Relaxed structures: P63/mmc Hf2S(0001) on P63/mmc Ru(10-10)

8 cells of Hf2S(0001) on 7 of Ru(10-10), with [14-50] along [1-21-6]; the film is strained by +3.5% and −0.8% in the plane and −1.0% along its normal. The learned potential PET-MAD placed the film on the substrate, for up to three pairs of terminations. DFT then relaxed up to 6 Å on each side of the interface, with the rest of the substrate held and the rest of the film rigid, and the same atoms of each slab alone.

The interface (32 Hf, 70 Ru and 16 S atoms), relaxed in r2SCAN+rVV10:
118
Lattice="2.6992 8.5338 0 -8.0975 4.2669 0 0 0 35.84" pbc="T T F"
Ru -5.397 3.196 7.078
Ru -2.698 3.196 7.078
Ru 0.001 3.196 7.078
Ru -5.397 7.463 7.078
Ru -2.698 7.463 7.078
Ru 0.001 7.463 7.078
Ru -5.397 11.73 7.078
Ru -1.348 1.063 7.74
Ru -6.746 5.33 7.74
Ru -4.047 5.33 7.74
Ru -1.348 5.33 7.74
Ru 1.352 5.33 7.74
Ru -4.047 9.597 7.74
Ru -1.348 9.597 7.74
Ru -4.05 3.199 9.264
Ru -1.35 3.199 9.264
Ru -6.749 7.466 9.264
Ru -4.05 7.466 9.264
Ru -1.35 7.466 9.264
Ru 1.349 7.466 9.264
Ru -4.05 11.732 9.264
Ru 0 1.065 10.033
Ru -5.399 5.332 10.033
Ru -2.699 5.332 10.033
Ru 0 5.332 10.033
Ru -5.399 9.598 10.033
Ru -2.699 9.598 10.033
Ru 0 9.598 10.033
Ru -5.399 3.2 11.618
Ru -2.7 3.2 11.618
Ru -0.001 3.2 11.618
Ru -5.399 7.466 11.618
Ru -2.7 7.466 11.618
Ru -0.001 7.466 11.618
Ru -5.399 11.733 11.618
Ru -1.337 1.078 12.374
Ru -6.746 5.333 12.393
Ru -4.058 5.323 12.381
Ru -1.351 5.32 12.371
Ru 1.357 5.321 12.375
Ru -4.054 9.608 12.378
Ru -1.345 9.615 12.37
Ru -4.059 7.457 13.933
Ru -1.348 7.467 13.905
Ru 1.372 7.472 13.919
Ru -4.052 3.209 13.986
Ru -1.336 3.192 13.98
Ru -6.736 7.449 13.997
Ru -4.049 11.747 13.994
Ru -0.004 9.614 14.647
Ru 0.005 1.083 14.736
Ru -5.395 5.318 14.745
Ru -2.689 5.316 14.652
Ru 0.024 5.32 14.659
Ru -5.392 9.596 14.721
Ru -2.714 9.617 14.665
Ru 0.046 7.488 16.136
Ru -2.728 7.436 16.153
Ru -2.695 3.198 16.289
Ru 0 3.234 16.34
Ru -5.376 7.436 16.284
Ru -5.395 11.778 16.276
Ru -5.4 3.187 16.387
Ru -1.296 5.485 16.91
Ru -1.377 9.442 16.887
Ru -1.451 1.065 17.028
Ru -3.927 5.32 17.042
Ru 1.361 5.426 17.012
Ru -4.032 9.537 16.999
Ru -6.758 5.369 17.125
Hf 0.187 7.372 18.781
Hf -3.14 7.637 18.822
Hf -3.812 2.152 18.946
Hf -6.367 8.086 18.924
Hf -4.513 11.194 18.862
Hf -1.681 4.421 19.065
Hf -0.299 1.421 19.19
Hf -5.142 5.045 19.187
Hf 1.765 6.043 21.349
Hf -1.563 6.563 21.398
Hf -4.922 7.094 21.437
Hf 0.437 9.236 21.426
Hf -2.949 9.772 21.353
Hf -0.156 3.355 21.483
Hf -3.534 3.879 21.478
Hf -6.951 4.388 21.504
S -0.006 5.339 23.142
S 1.983 7.966 23.144
S -1.383 8.526 23.122
S -4.743 9.072 23.118
S -2.025 2.638 23.169
S -5.399 3.155 23.156
S -3.372 5.86 23.157
S -6.742 6.378 23.179
Hf -0.205 3.356 24.878
Hf -3.579 3.889 24.878
Hf -6.953 4.423 24.878
Hf 1.819 6.023 24.878
Hf -1.554 6.556 24.878
Hf -4.928 7.089 24.878
Hf 0.47 9.223 24.878
Hf -2.904 9.756 24.878
Hf -0.401 1.393 27.279
Hf -1.751 4.593 27.279
Hf -5.125 5.127 27.279
Hf 0.274 7.26 27.279
Hf -3.1 7.794 27.279
Hf -6.474 8.327 27.279
Hf -1.076 10.46 27.279
Hf -4.45 10.994 27.279
S -1.945 2.63 28.788
S -5.319 3.163 28.788
S 0.079 5.297 28.788
S -3.295 5.83 28.788
S -6.669 6.363 28.788
S 2.104 7.963 28.788
S -1.27 8.497 28.788
S -4.644 9.03 28.788

The strained slab of P63/mmc Hf2S(0001) alone (32 Hf and 16 S atoms), relaxed in r2SCAN+rVV10:
48
Lattice="2.6992 8.5338 0 -8.0975 4.2669 0 0 0 23.04" pbc="T T F"
Hf -0.352 1.409 6.651
Hf -1.702 4.609 6.651
Hf -5.076 5.143 6.651
Hf 0.323 7.276 6.651
Hf -3.051 7.809 6.651
Hf -6.425 8.343 6.651
Hf -1.027 10.476 6.651
Hf -4.401 11.009 6.651
Hf -0.167 3.37 8.959
Hf -3.541 3.903 8.959
Hf -6.915 4.436 8.959
Hf 1.858 6.037 8.959
Hf -1.516 6.57 8.959
Hf -4.89 7.103 8.959
Hf 0.508 9.237 8.959
Hf -2.866 9.77 8.959
S -1.993 2.665 10.718
S -5.367 3.198 10.718
S 0.031 5.332 10.718
S -3.343 5.865 10.718
S -6.716 6.399 10.718
S 2.056 7.999 10.718
S -1.318 8.532 10.718
S -4.692 9.065 10.718
Hf -0.163 3.372 12.457
Hf -3.537 3.905 12.457
Hf -6.911 4.439 12.457
Hf 1.862 6.039 12.457
Hf -1.512 6.572 12.457
Hf -4.886 7.105 12.457
Hf 0.512 9.239 12.457
Hf -2.862 9.772 12.457
Hf -0.359 1.409 14.858
Hf -1.708 4.609 14.858
Hf -5.082 5.143 14.858
Hf 0.316 7.276 14.858
Hf -3.058 7.81 14.858
Hf -6.432 8.343 14.858
Hf -1.034 10.476 14.858
Hf -4.407 11.01 14.858
S -1.903 2.646 16.367
S -5.277 3.179 16.367
S 0.122 5.313 16.367
S -3.252 5.846 16.367
S -6.626 6.38 16.367
S 2.146 7.98 16.367
S -1.228 8.513 16.367
S -4.602 9.046 16.367
